Relaxed structures: Ag2ZnSnTe4

In Ag2ZnSnTe4, one Zn atom in 4 was replaced by Cu or Cd. All runs used one cell of 32 atoms, in which the atoms and the lattice relaxed.

Cu substituting for Zn in Ag2ZnSnTe4 (I-42m), 1 in 4, relaxed in r2SCAN (VASP):
{"group": "I-4m2", "cell": {"a": 8.819, "c": 26.182}, "sites": [["Ag", "16j", 0.246, 0.2504, 0.8762], ["Cu", "2a", 0, 0, 0], ["Sn", "4e", 0, 0, 0.2499], ["Sn", "4f", 0, 0.5, 0.502], ["Te", "8i", 0, 0.2329, 0.9402], ["Te", "8i", 0, 0.2423, 0.4386], ["Te", "8i", 0, 0.2593, 0.6879], ["Te", "8i", 0, 0.2595, 0.1878], ["Zn", "2b", 0, 0, 0.5], ["Zn", "2c", 0, 0.5, 0.25], ["Zn", "2d", 0, 0.5, 0.75]]}

Cu substituting for Zn in Ag2ZnSnTe4 (I-42m), 1 in 4, relaxed in PBEsol (VASP):
{"group": "I-4m2", "cell": {"a": 8.777, "c": 25.639}, "sites": [["Ag", "16j", 0.2465, 0.2501, 0.8761], ["Cu", "2a", 0, 0, 0], ["Sn", "4e", 0, 0, 0.25], ["Sn", "4f", 0, 0.5, 0.5023], ["Te", "8i", 0, 0.2306, 0.9392], ["Te", "8i", 0, 0.241, 0.4375], ["Te", "8i", 0, 0.261, 0.6866], ["Te", "8i", 0, 0.2611, 0.1867], ["Zn", "2b", 0, 0, 0.5], ["Zn", "2c", 0, 0.5, 0.25], ["Zn", "2d", 0, 0.5, 0.75]]}

Cd substituting for Zn in Ag2ZnSnTe4 (I-42m), 1 in 4, relaxed in r2SCAN (VASP):
{"group": "I-4m2", "cell": {"a": 8.942, "c": 26.1}, "sites": [["Ag", "16j", 0.2442, 0.2479, 0.3739], ["Cd", "2a", 0, 0, 0], ["Sn", "4e", 0, 0, 0.2483], ["Sn", "4f", 0, 0.5, 0.5011], ["Te", "8i", 0, 0.2423, 0.4391], ["Te", "8i", 0, 0.2526, 0.9341], ["Te", "8i", 0, 0.2559, 0.6896], ["Te", "8i", 0, 0.2602, 0.1877], ["Zn", "2b", 0, 0, 0.5], ["Zn", "2c", 0, 0.5, 0.25], ["Zn", "2d", 0, 0.5, 0.75]]}

Cd substituting for Zn in Ag2ZnSnTe4 (I-42m), 1 in 4, relaxed in PBEsol (VASP):
{"group": "I-4m2", "cell": {"a": 8.904, "c": 25.533}, "sites": [["Ag", "16j", 0.2449, 0.248, 0.3738], ["Cd", "2a", 0, 0, 0], ["Sn", "4e", 0, 0, 0.2482], ["Sn", "4f", 0, 0.5, 0.5008], ["Te", "8i", 0, 0.2404, 0.4377], ["Te", "8i", 0, 0.251, 0.933], ["Te", "8i", 0, 0.258, 0.6884], ["Te", "8i", 0, 0.2625, 0.1865], ["Zn", "2b", 0, 0, 0.5], ["Zn", "2c", 0, 0.5, 0.25], ["Zn", "2d", 0, 0.5, 0.75]]}
